Relaxed structures from a DFT study of these cases:
- (cyclopentadienyl)tris(dimethylamido)hafnium adsorbed on a full inhibitor layer of butanoic acid (bound by nPrCOOH + OH* → C4H7O2* + H2O; 5.0 per nm²) on amorphous HfO2 with 6.7 OH per nm²
- the reaction [C4H7O2]* + HfCp(NMe2)3 → NMe2* + [C4H7O2]Hf(C5H5)(NMe2)2* (HfCp(NMe2)3 = (cyclopentadienyl)tris(dimethylamido)hafnium) at a full inhibitor layer of butanoic acid (bound by nPrCOOH + OH* → C4H7O2* + H2O; 5.0 per nm²) on amorphous HfO2 with 6.7 OH per nm²
- the reaction O-H* + HfCp(NMe2)3 → O-Hf(C5H5)(NMe2)2* + HNMe2 (HfCp(NMe2)3 = (cyclopentadienyl)tris(dimethylamido)hafnium) at a full inhibitor layer of butanoic acid (bound by nPrCOOH + OH* → C4H7O2* + H2O; 5.0 per nm²) on amorphous HfO2 with 6.7 OH per nm²
- (cyclopentadienyl)tris(dimethylamido)hafnium adsorbed on a full inhibitor layer of butanoic acid (bound by nPrCOOH + OH* → C4H7O2* + H2O; 5.0 per nm²), less one molecule per cell, on amorphous HfO2 with 6.7 OH per nm²
- the reaction O-H* + HfCp(NMe2)3 → O-Hf(C5H5)(NMe2)2* + HNMe2 (HfCp(NMe2)3 = (cyclopentadienyl)tris(dimethylamido)hafnium) at a full inhibitor layer of butanoic acid (bound by nPrCOOH + OH* → C4H7O2* + H2O; 5.0 per nm²), less one molecule per cell, on amorphous HfO2 with 6.7 OH per nm²
- the reaction [C4H7O2]* + HfCp(NMe2)3 → NMe2* + [C4H7O2]Hf(C5H5)(NMe2)2* (HfCp(NMe2)3 = (cyclopentadienyl)tris(dimethylamido)hafnium) at a full inhibitor layer of butanoic acid (bound by nPrCOOH + OH* → C4H7O2* + H2O; 5.0 per nm²), less one molecule per cell, on amorphous HfO2 with 6.7 OH per nm²

They can include metastable forms and reference structures, such as a clean host or a free molecule. Learned potentials proposed many of the starting structures, and made any amorphous part.

A slab (C35H73Hf29N3O69), relaxed in r2SCAN+rVV10 with the first 49 atoms held:
209
Lattice="11.0452 0 0 -0.3012 10.8186 0 0 0 35" pbc="T T F"
H 3.936 6.808 6
O 4.147 7.473 6.655
H 0.503 1.544 7.021
H 2.618 3.776 7.005
O 1.034 0.885 7.479
O 1.971 3.436 7.627
H 6.892 8.544 7.691
O 1.544 9.102 7.87
O 9.528 8.735 8.066
Hf 3.057 7.979 8.209
H 4.377 10.627 8.22
O 2.018 6.307 8.3
O 4.565 9.685 8.311
O 6.901 8.257 8.61
Hf -0.088 9.996 8.559
O 10.165 4.413 8.75
Hf 2.333 1.742 8.914
O 4.261 1.958 8.916
Hf 1.026 4.792 8.981
H 6.879 6.044 8.958
O 9.872 0.572 9.287
O 6.962 5.309 9.578
O 7.571 2.533 9.751
Hf 8.725 8.243 9.782
O 1.72 0.124 9.932
Hf 5.617 9.168 10.042
O 1.548 3.061 10.13
Hf 8.717 4.309 10.109
O 3.958 7.954 10.117
Hf 5.618 2.347 10.356
O 9.403 6.454 10.389
O 10.53 9.066 10.431
O 5.564 0.263 10.567
Hf 8.797 1.012 10.78
O 7.66 9.826 10.836
O 0.983 5.385 10.872
O 5.046 4.194 10.951
O 6.887 7.56 10.973
O 9.74 2.813 11.216
Hf 6.206 5.764 11.69
O 1.466 8.172 11.661
Hf 0.733 10.249 11.7
Hf -0.152 6.857 11.828
Hf 0.517 3.438 11.92
O 7.726 4.499 11.956
O 4.279 2.079 12.061
O 6.846 1.814 12.203
Hf 3.387 7.977 12.179
O 5.192 9.052 12.168
O 9.998 0.187 12.217
O 1.028 1.508 12.37
O 4.171 6.122 12.378
O 10.279 5.028 12.566
O 2.813 10.174 12.56
Hf 5.203 0.318 12.689
O 9.374 8.113 12.737
Hf 4.039 3.947 12.797
Hf 7.346 8.695 12.78
O 2.08 4.055 13.253
O 6.772 6.848 13.475
Hf 7.503 3.144 13.567
O 5.787 4.294 13.618
O 6.645 10.432 13.615
O 0.416 9.927 13.68
O 0.395 6.868 13.875
Hf 10.741 1.054 13.966
O 8.829 1.696 14.213
O -0.077 3.128 14.194
O 2.923 8.145 14.268
Hf 10.272 5.131 14.536
O 4.299 0.323 14.589
Hf 10.079 8.615 14.683
Hf 2.213 10.066 14.665
O 8.334 4.695 14.765
O 6.479 1.914 14.905
O 7.925 8.701 14.87
O 3.813 3.063 14.982
O 1.534 1.201 15.15
H 5.868 4.666 15.144
Hf 1.812 3.239 15.177
Hf 7.92 0.165 15.317
O 9.613 10.523 15.334
Hf 7.487 6.625 15.388
O 9.526 6.811 15.516
Hf 1.711 6.935 15.495
H 5.135 8.126 15.644
O 0.857 5.019 15.728
O 3.393 5.924 15.783
O 0.79 8.711 15.784
Hf 4.883 1.676 15.955
O 6.14 5.037 16.045
O 5.668 7.595 16.251
O 5.752 10.594 16.532
O 2.865 9.938 16.735
O 8.176 1.575 16.948
H 9.853 3.413 17.006
Hf 4.716 5.942 17.14
O 2.035 3.221 17.341
H 0.159 10.62 17.279
O 7.58 9.808 17.407
O 6.181 2.387 17.548
C 7.455 2.411 17.548
O 7.869 6.781 17.529
C 6.365 10.028 17.53
O 3.676 1.053 17.684
O 1.45 6.977 17.68
C 2.73 10.778 17.664
H 7.695 4.43 17.92
O 3.935 4.174 17.992
C 9.654 3.526 18.079
H 9.924 5.676 18.081
H 0.67 1.259 18.225
C 2.843 3.576 18.235
C 0.65 0.168 18.289
C 8.149 3.511 18.29
H 0.335 4.771 18.401
H 10.095 2.642 18.546
O 3.506 7.054 18.529
C 10.31 4.793 18.593
C 7.289 6.743 18.645
C 2.24 7.028 18.648
H 4.557 9.796 18.633
C 1.733 10.483 18.742
H 9.618 0.042 18.841
O 6.132 6.257 18.811
C 5.629 9.74 18.802
H 1.679 9.402 18.87
H 5.843 8.717 19.112
H 10.243 9.412 19.207
C 10.282 10.505 19.205
H 7.885 3.447 19.353
H 6.269 0.925 19.531
H 8.165 8.385 19.575
H 2.333 0.124 19.687
H 2.3 2.197 19.714
C 2.525 3.267 19.673
H 10.14 4.91 19.668
H 9.037 6.901 19.801
C 8.028 7.323 19.816
H 1.581 3.771 19.912
C 6.061 10.719 19.901
C 1.668 7.006 20.046
H 0.692 7.499 20.032
H 7.123 10.549 20.11
H 10.721 0.022 20.236
H 1.452 5.948 20.249
H 4.561 3.176 20.329
H 3.8 4.718 20.615
C 3.625 3.639 20.656
H 0.032 2.316 20.796
H 3.591 7.17 20.977
H 2.652 8.644 21.033
H 4.181 10.778 20.969
C 2.581 7.556 21.133
H 8.716 1.111 21.152
C 7.374 7.138 21.173
H 6.362 7.552 21.15
C 5.234 10.562 21.169
C 10.271 2.682 21.412
H 7.258 6.069 21.377
C 9.015 2.05 21.591
H 5.295 9.547 21.569
H 5.871 0.434 21.947
H 1.283 0.783 21.93
H 0.585 9.875 21.951
C 3.294 3.208 22.079
C 10.261 3.891 22.147
H 8.331 8.869 22.074
H 3.228 2.12 22.158
H 0.029 4.599 22.223
H 9.193 7.353 22.328
C 8.196 7.8 22.27
C 8.235 2.866 22.44
H 2.335 3.614 22.418
C 2.085 7.186 22.524
C 0.83 10.742 22.585
H 2.107 6.101 22.661
H 1.057 7.521 22.687
H 7.232 2.655 22.781
H 4.061 3.543 22.78
C 9.004 4.003 22.785
H 1.796 10.521 23.069
H 2.705 7.631 23.304
H 7.727 7.699 23.251
H 8.685 4.808 23.43
N 0.097 0.183 23.564
Hf 10.189 1.974 23.843
H 10.355 8.955 23.81
H 7.815 0.24 23.859
C 10.655 9.832 24.403
H 10.667 4.941 24.786
H 1.395 4.96 24.767
C 7.714 0.6 24.889
N 0.518 3.037 24.917
H 0.544 9.562 24.921
H 6.747 1.122 24.969
H 2.623 2.895 25.09
C 0.511 4.459 25.193
H 9.891 10.015 25.158
H 1.745 1.363 25.266
N 8.829 1.446 25.26
C 1.708 2.43 25.488
H 7.356 10.529 25.534
H 0.526 4.653 26.275
C 8.727 1.886 26.633
H 1.734 2.554 26.581
H 7.808 2.466 26.811
H 9.582 2.512 26.893
H 8.705 1.031 27.326

A slab (C35H73Hf29N3O69), relaxed in r2SCAN+rVV10 with the first 49 atoms held:
209
Lattice="11.0452 0 0 -0.3012 10.8186 0 0 0 35" pbc="T T F"
H 3.936 6.808 6
O 4.147 7.473 6.655
H 0.503 1.544 7.021
H 2.618 3.776 7.005
O 1.034 0.885 7.479
O 1.971 3.436 7.627
H 6.892 8.544 7.691
O 1.544 9.102 7.87
O 9.528 8.735 8.066
Hf 3.057 7.979 8.209
H 4.377 10.627 8.22
O 2.018 6.307 8.3
O 4.565 9.685 8.311
O 6.901 8.257 8.61
Hf -0.088 9.996 8.559
O 10.165 4.413 8.75
Hf 2.333 1.742 8.914
O 4.261 1.958 8.916
Hf 1.026 4.792 8.981
H 6.879 6.044 8.958
O 9.872 0.572 9.287
O 6.962 5.309 9.578
O 7.571 2.533 9.751
Hf 8.725 8.243 9.782
O 1.72 0.124 9.932
Hf 5.617 9.168 10.042
O 1.548 3.061 10.13
Hf 8.717 4.309 10.109
O 3.958 7.954 10.117
Hf 5.618 2.347 10.356
O 9.403 6.454 10.389
O 10.53 9.066 10.431
O 5.564 0.263 10.567
Hf 8.797 1.012 10.78
O 7.66 9.826 10.836
O 0.983 5.385 10.872
O 5.046 4.194 10.951
O 6.887 7.56 10.973
O 9.74 2.813 11.216
Hf 6.206 5.764 11.69
O 1.466 8.172 11.661
Hf 0.733 10.249 11.7
Hf -0.152 6.857 11.828
Hf 0.517 3.438 11.92
O 7.726 4.499 11.956
O 4.279 2.079 12.061
O 6.846 1.814 12.203
Hf 3.387 7.977 12.179
O 5.192 9.052 12.168
O 9.999 0.186 12.216
O 1.029 1.509 12.369
O 4.172 6.122 12.378
O 10.277 5.028 12.564
O 2.813 10.173 12.563
Hf 5.2 0.317 12.688
O 9.373 8.114 12.736
Hf 4.04 3.947 12.797
Hf 7.345 8.696 12.78
O 2.081 4.059 13.25
O 6.772 6.848 13.475
Hf 7.504 3.144 13.565
O 5.788 4.295 13.618
O 6.645 10.433 13.613
O 0.418 9.928 13.681
O 0.394 6.866 13.873
Hf 10.741 1.054 13.965
O 8.83 1.696 14.212
O -0.078 3.129 14.189
O 2.926 8.145 14.274
Hf 10.268 5.13 14.535
O 4.3 0.317 14.592
Hf 10.077 8.614 14.68
Hf 2.21 10.065 14.672
O 8.331 4.693 14.77
O 6.481 1.914 14.902
O 7.923 8.701 14.87
O 3.814 3.062 14.977
O 1.534 1.204 15.147
H 5.862 4.666 15.15
Hf 1.813 3.24 15.17
Hf 7.921 0.166 15.316
O 9.613 10.52 15.332
Hf 7.483 6.625 15.389
O 9.523 6.811 15.513
Hf 1.709 6.93 15.493
H 5.13 8.123 15.649
O 0.852 5.016 15.727
O 3.39 5.918 15.788
O 0.792 8.707 15.78
Hf 4.885 1.676 15.949
O 6.132 5.038 16.05
O 5.664 7.594 16.258
O 5.753 10.593 16.531
O 2.835 9.976 16.76
O 8.178 1.575 16.946
H 9.897 3.348 17.074
Hf 4.709 5.943 17.15
O 2.04 3.225 17.327
H 0.172 10.356 17.337
O 7.583 9.811 17.407
O 6.184 2.392 17.541
C 7.457 2.41 17.548
O 7.875 6.777 17.531
C 6.366 10.026 17.528
C 3.034 0.003 17.689
O 3.702 1.082 17.7
O 1.436 6.975 17.675
H 7.731 4.427 17.89
H 0.627 1.158 17.984
O 3.921 4.187 18.022
C 9.663 3.489 18.136
H 9.943 5.638 18.111
C 2.831 3.574 18.237
C 0.645 0.099 18.255
C 8.152 3.505 18.295
H 0.344 4.729 18.467
O 3.488 7.064 18.533
H 10.076 2.612 18.642
C 10.316 4.76 18.642
C 7.292 6.742 18.645
C 2.221 7.043 18.646
H 4.557 9.755 18.62
H 9.617 0.022 18.823
O 6.135 6.257 18.811
C 5.629 9.733 18.798
C 1.746 10.557 18.783
H 1.769 9.494 19.023
H 5.871 8.721 19.123
H 7.846 3.47 19.348
C 10.291 10.605 19.255
H 6.183 0.935 19.511
H 10.288 9.541 19.512
H 8.166 8.39 19.57
H 2.301 0.313 19.678
H 1.876 2.359 19.671
C 2.484 3.265 19.667
H 10.129 4.892 19.712
H 9.038 6.907 19.808
C 8.028 7.329 19.817
C 6.028 10.737 19.886
H 1.821 4.07 20.01
C 1.63 7.066 20.038
H 0.78 7.756 20.034
H 7.099 10.621 20.084
H 10.714 0.352 20.181
H 4.362 2.384 20.205
H 1.176 6.079 20.186
H 4.256 4.094 20.549
C 3.692 3.159 20.591
H 3.51 6.764 21.021
H 4.157 10.683 20.976
H 8.766 1.181 21.131
H 0.028 2.553 21.056
H 6.346 7.547 21.133
H 2.943 8.415 21.073
C 7.364 7.148 21.169
C 2.613 7.374 21.156
C 5.226 10.546 21.166
H 7.261 6.08 21.381
C 8.96 2.121 21.625
C 10.182 2.837 21.594
H 5.365 9.546 21.583
H 5.821 0.453 21.928
H 0.87 0.695 22.038
C 3.282 2.849 22.023
H 2.786 1.878 22.099
H 8.281 8.9 22.074
H 0.064 9.822 22.158
H 9.17 7.402 22.342
C 8.164 7.829 22.271
C 8.047 2.855 22.414
H 2.587 3.601 22.412
C 10.017 4.018 22.356
H 10.773 4.769 22.534
C 2.008 7.122 22.531
H 7.029 2.572 22.64
H 4.148 2.825 22.688
H 1.761 6.063 22.655
H 1.089 7.696 22.68
C 0.4 10.696 22.738
C 8.7 4.027 22.867
H 7.688 7.723 23.249
H 1.375 10.432 23.182
H 2.701 7.393 23.329
H 8.267 4.786 23.502
N 10.787 0.247 23.756
H 7.486 0.375 23.99
Hf 9.887 2.068 24.007
H 9.962 9.051 24.148
C 10.301 9.955 24.676
C 7.339 0.787 24.994
H 6.386 1.341 24.995
H 0.896 5.093 24.999
N 0.219 3.086 25.113
H 2.336 3.106 25.138
H 10.185 4.896 25.147
H 0.202 9.697 25.178
H 1.588 1.504 25.29
N 8.461 1.614 25.386
H 9.567 10.204 25.442
C 0.102 4.486 25.463
C 1.488 2.553 25.571
H 6.917 10.751 25.677
H 0.178 4.632 26.55
C 8.316 2.107 26.738
H 1.582 2.626 26.665
H 7.41 2.723 26.855
H 9.18 2.712 27.015
H 8.235 1.278 27.458

A slab (C35H73Hf29N3O69), relaxed in r2SCAN+rVV10 with the first 49 atoms held:
209
Lattice="11.0452 0 0 -0.3012 10.8186 0 0 0 35" pbc="T T F"
H 3.936 6.808 6
O 4.147 7.473 6.655
H 0.503 1.544 7.021
H 2.618 3.776 7.005
O 1.034 0.885 7.479
O 1.971 3.436 7.627
H 6.892 8.544 7.691
O 1.544 9.102 7.87
O 9.528 8.735 8.066
Hf 3.057 7.979 8.209
H 4.377 10.627 8.22
O 2.018 6.307 8.3
O 4.565 9.685 8.311
O 6.901 8.257 8.61
Hf -0.088 9.996 8.559
O 10.165 4.413 8.75
Hf 2.333 1.742 8.914
O 4.261 1.958 8.916
Hf 1.026 4.792 8.981
H 6.879 6.044 8.958
O 9.872 0.572 9.287
O 6.962 5.309 9.578
O 7.571 2.533 9.751
Hf 8.725 8.243 9.782
O 1.72 0.124 9.932
Hf 5.617 9.168 10.042
O 1.548 3.061 10.13
Hf 8.717 4.309 10.109
O 3.958 7.954 10.117
Hf 5.618 2.347 10.356
O 9.403 6.454 10.389
O 10.53 9.066 10.431
O 5.564 0.263 10.567
Hf 8.797 1.012 10.78
O 7.66 9.826 10.836
O 0.983 5.385 10.872
O 5.046 4.194 10.951
O 6.887 7.56 10.973
O 9.74 2.813 11.216
Hf 6.206 5.764 11.69
O 1.466 8.172 11.661
Hf 0.733 10.249 11.7
Hf -0.152 6.857 11.828
Hf 0.517 3.438 11.92
O 7.726 4.499 11.956
O 4.279 2.079 12.061
O 6.846 1.814 12.203
Hf 3.387 7.977 12.179
O 5.192 9.052 12.168
O 10.001 0.185 12.216
O 1.032 1.507 12.37
O 4.171 6.122 12.377
O 10.274 5.026 12.557
O 2.813 10.172 12.566
Hf 5.201 0.316 12.691
O 9.372 8.115 12.739
Hf 4.036 3.95 12.791
Hf 7.344 8.692 12.786
O 2.076 4.066 13.245
O 6.771 6.844 13.476
Hf 7.502 3.146 13.563
O 5.786 4.297 13.612
O 6.647 10.432 13.62
O 0.417 9.924 13.684
O 0.4 6.861 13.869
Hf 10.742 1.052 13.963
O 8.83 1.699 14.208
O -0.08 3.127 14.181
O 2.916 8.141 14.274
Hf 10.268 5.128 14.526
O 4.297 0.304 14.602
Hf 10.074 8.615 14.683
Hf 2.206 10.054 14.678
O 8.332 4.692 14.76
O 6.474 1.913 14.889
O 7.92 8.695 14.881
O 3.808 3.069 14.958
H 5.852 4.661 15.128
O 1.529 1.203 15.152
Hf 1.806 3.239 15.162
Hf 7.921 0.184 15.317
O 9.608 10.524 15.333
Hf 7.489 6.606 15.39
O 9.527 6.807 15.499
Hf 1.704 6.919 15.498
O 0.845 5.011 15.723
H 5.195 8.16 15.726
O 3.398 5.926 15.797
O 0.785 8.694 15.79
Hf 4.876 1.689 15.932
O 6.126 5.016 16.037
O 5.703 7.578 16.305
O 5.764 10.6 16.537
O 2.793 9.959 16.786
O 8.183 1.642 16.936
Hf 4.719 5.919 17.155
O 2.024 3.255 17.312
O 7.601 9.862 17.44
O 6.153 2.367 17.548
O 7.93 6.649 17.521
C 6.378 10.054 17.547
O 3.671 1.098 17.648
C 7.421 2.352 17.639
H 9.319 4.467 17.56
H 0.017 10.321 17.551
C 3.003 0.02 17.682
O 1.425 6.914 17.688
H 0.636 1.186 17.911
H 10.044 2.912 17.947
O 3.93 4.157 18.018
C 2.814 3.583 18.23
C 0.62 0.185 18.349
C 9.431 3.721 18.353
O 3.487 7.034 18.532
C 7.336 6.702 18.626
C 2.219 7.046 18.647
H 4.558 9.77 18.609
C 8.056 3.18 18.719
O 6.167 6.25 18.814
C 5.627 9.758 18.808
C 1.739 10.629 18.81
H 7.364 3.974 19.008
H 9.669 0.383 19.14
H 5.87 8.747 19.138
H 1.751 9.578 19.09
H -0.024 4.88 19.23
C 10.672 0.139 19.499
H 6.102 0.96 19.534
C 10.122 4.351 19.549
H 8.052 8.458 19.458
H 1.639 2.549 19.636
H 8.14 2.51 19.587
H 2.341 0.415 19.669
C 2.437 3.291 19.652
H 9.116 7.114 19.688
C 8.062 7.398 19.746
H 0.746 7.837 19.944
C 5.994 10.769 19.903
H 4.289 2.25 19.967
H 1.986 4.21 20.045
H 9.469 5.073 20.045
C 1.645 7.218 20.033
H 10.327 9.963 19.955
H 7.07 10.704 20.097
H 10.949 0.851 20.285
H 10.399 3.601 20.297
H 4.79 4.701 20.387
H 1.276 6.237 20.356
C 3.61 2.879 20.547
H 3.098 8.67 20.646
H 4.138 10.654 21.01
C 7.487 7.206 21.137
H 6.408 7.38 21.109
C 2.624 7.775 21.055
C 4.37 4.05 21.155
H 3.433 7.057 21.207
C 5.211 10.546 21.188
H 3.212 2.253 21.353
H 7.611 6.163 21.449
H 9.155 1.247 21.556
H 5.382 9.545 21.594
H 7.933 3.621 21.811
H 5.193 3.69 21.776
H 3.712 4.652 21.789
H 7.973 9.184 21.848
H 5.801 0.455 21.949
H 1.13 4.476 21.988
C 8.148 8.145 22.137
H 10.142 5.799 22.21
H 9.23 7.992 22.173
H 1.134 8.832 22.219
C 8.504 1.539 22.368
C 1.937 8.105 22.371
C 7.86 2.795 22.504
H 1.493 7.214 22.819
H 10.824 0.084 22.908
C 1.03 4.179 23.044
H 7.757 8.006 23.147
H 2.639 8.53 23.091
H 1.465 3.185 23.159
C 10.091 5.483 23.265
H 1.451 0.303 23.433
C 8.153 0.746 23.485
N 10.696 4.185 23.466
H 1.638 4.889 23.629
H 9.036 5.479 23.559
C 7.116 2.775 23.707
H 8.196 10.563 23.688
C 0.414 0.194 23.788
H 10.589 6.264 23.861
H 6.527 3.589 24.102
C 7.299 1.506 24.311
Hf 9.58 2.699 24.308
H 0.072 10.07 24.358
N 0.018 1.329 24.592
H 6.866 1.171 25.24
H 1.947 1.609 25.417
C 0.902 1.47 25.735
H -0.067 4.63 26.025
N 9.137 3.598 26.103
H 0.621 2.327 26.349
H 0.873 0.58 26.381
H 7.209 2.884 26.566
C 10.106 4.522 26.673
H 9.667 5.522 26.814
C 7.979 3.538 26.97
H 7.535 4.536 27.112
H 10.454 4.183 27.661
H 8.243 3.166 27.971

A slab (C24H50Hf28O69), relaxed in r2SCAN+rVV10 with the first 49 atoms held:
171
Lattice="11.0452 0 0 -0.3012 10.8186 0 0 0 30" pbc="T T F"
H 3.936 6.808 6
O 4.147 7.473 6.655
H 0.503 1.544 7.021
H 2.618 3.776 7.005
O 1.034 0.885 7.479
O 1.971 3.436 7.627
H 6.892 8.544 7.691
O 1.544 9.102 7.87
O 9.528 8.735 8.066
Hf 3.057 7.979 8.209
H 4.377 10.627 8.22
O 2.018 6.307 8.3
O 4.565 9.685 8.312
O 6.901 8.257 8.61
Hf -0.088 9.996 8.559
O 10.165 4.413 8.75
Hf 2.333 1.742 8.914
O 4.261 1.958 8.916
Hf 1.026 4.792 8.981
H 6.879 6.044 8.958
O 9.872 0.572 9.287
O 6.962 5.309 9.578
O 7.571 2.533 9.751
Hf 8.725 8.243 9.782
O 1.72 0.124 9.932
Hf 5.617 9.168 10.042
O 1.548 3.061 10.13
Hf 8.717 4.309 10.109
O 3.958 7.954 10.117
Hf 5.618 2.347 10.356
O 9.403 6.454 10.389
O 10.53 9.066 10.431
O 5.564 0.263 10.567
Hf 8.797 1.012 10.78
O 7.66 9.826 10.836
O 0.983 5.385 10.872
O 5.046 4.194 10.951
O 6.887 7.56 10.973
O 9.74 2.813 11.216
Hf 6.206 5.764 11.69
O 1.466 8.172 11.661
Hf 0.733 10.249 11.7
Hf -0.152 6.857 11.828
Hf 0.517 3.438 11.92
O 7.726 4.499 11.956
O 4.279 2.079 12.061
O 6.846 1.814 12.203
Hf 3.387 7.977 12.179
O 5.192 9.052 12.168
O 10.002 0.184 12.214
O 1.033 1.506 12.368
O 4.171 6.123 12.376
O 10.272 5.026 12.558
O 2.815 10.175 12.57
Hf 5.198 0.314 12.692
O 9.371 8.116 12.74
Hf 4.037 3.95 12.791
Hf 7.342 8.693 12.788
O 2.078 4.065 13.242
O 6.771 6.844 13.479
Hf 7.502 3.148 13.561
O 5.786 4.297 13.612
O 6.647 10.433 13.624
O 0.417 9.923 13.682
O 0.395 6.859 13.867
Hf 10.742 1.05 13.959
O 8.833 1.704 14.205
O -0.079 3.125 14.175
O 2.919 8.142 14.27
Hf 10.265 5.128 14.528
O 4.303 0.297 14.613
Hf 10.072 8.617 14.682
Hf 2.204 10.057 14.685
O 8.329 4.69 14.772
O 6.478 1.911 14.892
O 7.918 8.695 14.883
O 3.809 3.063 14.96
O 1.531 1.195 15.146
H 5.848 4.664 15.139
Hf 1.804 3.232 15.155
Hf 7.926 0.194 15.321
O 9.61 10.526 15.328
Hf 7.485 6.614 15.396
O 9.524 6.809 15.502
Hf 1.707 6.918 15.482
O 0.846 5.003 15.718
H 5.184 8.167 15.736
O 3.396 5.919 15.782
O 0.791 8.694 15.779
Hf 4.879 1.687 15.936
O 6.119 5.024 16.044
O 5.692 7.581 16.312
O 5.787 10.602 16.554
O 2.797 9.942 16.803
O 8.196 1.667 16.945
Hf 4.703 5.919 17.156
O 2.006 3.198 17.305
O 7.646 9.87 17.42
O 6.161 2.398 17.531
O 7.915 6.647 17.534
C 6.422 10.041 17.543
C 7.431 2.417 17.602
O 3.715 1.07 17.67
O 1.405 6.904 17.655
C 2.77 10.797 17.726
H 0.243 9.76 17.814
H 8.43 4.222 17.907
H 0.544 0.681 17.959
O 3.881 4.167 18.012
C 2.778 3.571 18.22
C 8.065 3.404 18.541
O 3.451 7.026 18.535
C 0.431 10.575 18.516
C 7.329 6.622 18.645
C 2.182 6.979 18.632
H 4.629 9.58 18.593
H 9.941 2.369 18.667
O 6.145 6.202 18.809
C 5.691 9.696 18.801
C 1.913 10.532 18.928
H 7.29 3.821 19.187
H 6.053 8.733 19.16
C 9.221 2.827 19.349
H 2.162 9.543 19.32
H 9.5 10.51 19.365
H 5.917 0.921 19.488
H 10.354 4.652 19.539
C 2.389 3.311 19.646
H 8.276 8.212 19.599
H 2.432 0.453 19.701
H 1.636 2.52 19.655
C 10.536 10.494 19.709
H 9.095 6.696 19.792
C 8.101 7.152 19.823
C 5.934 10.767 19.873
H 8.847 2.025 19.994
H 1.882 4.217 20
C 1.563 7.003 20.009
H 0.907 7.879 20.049
H 7.313 0.017 20.059
H 0.877 6.151 20.061
H 4.095 2.126 20.17
C 9.901 3.898 20.19
H 10.685 9.574 20.282
H 10.982 0.516 20.395
H 4.276 3.827 20.526
C 3.565 2.998 20.563
H 10.687 3.477 20.82
H 9.185 4.405 20.843
H 4.117 10.405 20.997
H 3.201 6.122 21.077
H 6.427 7.382 21.142
H 3.199 7.864 21.099
C 2.543 6.991 21.168
C 7.442 6.976 21.179
C 5.196 10.453 21.166
H 7.322 5.909 21.392
H 5.51 9.492 21.579
H 5.681 0.401 21.921
H 2.414 1.902 22.043
C 3.105 2.748 21.991
H 8.344 8.723 22.09
H 9.256 7.237 22.341
C 8.246 7.651 22.281
H 2.586 3.621 22.396
C 1.821 6.973 22.508
H 3.948 2.527 22.648
H 1.173 6.097 22.592
H 1.191 7.858 22.628
H 2.524 6.949 23.342
H 7.775 7.527 23.258
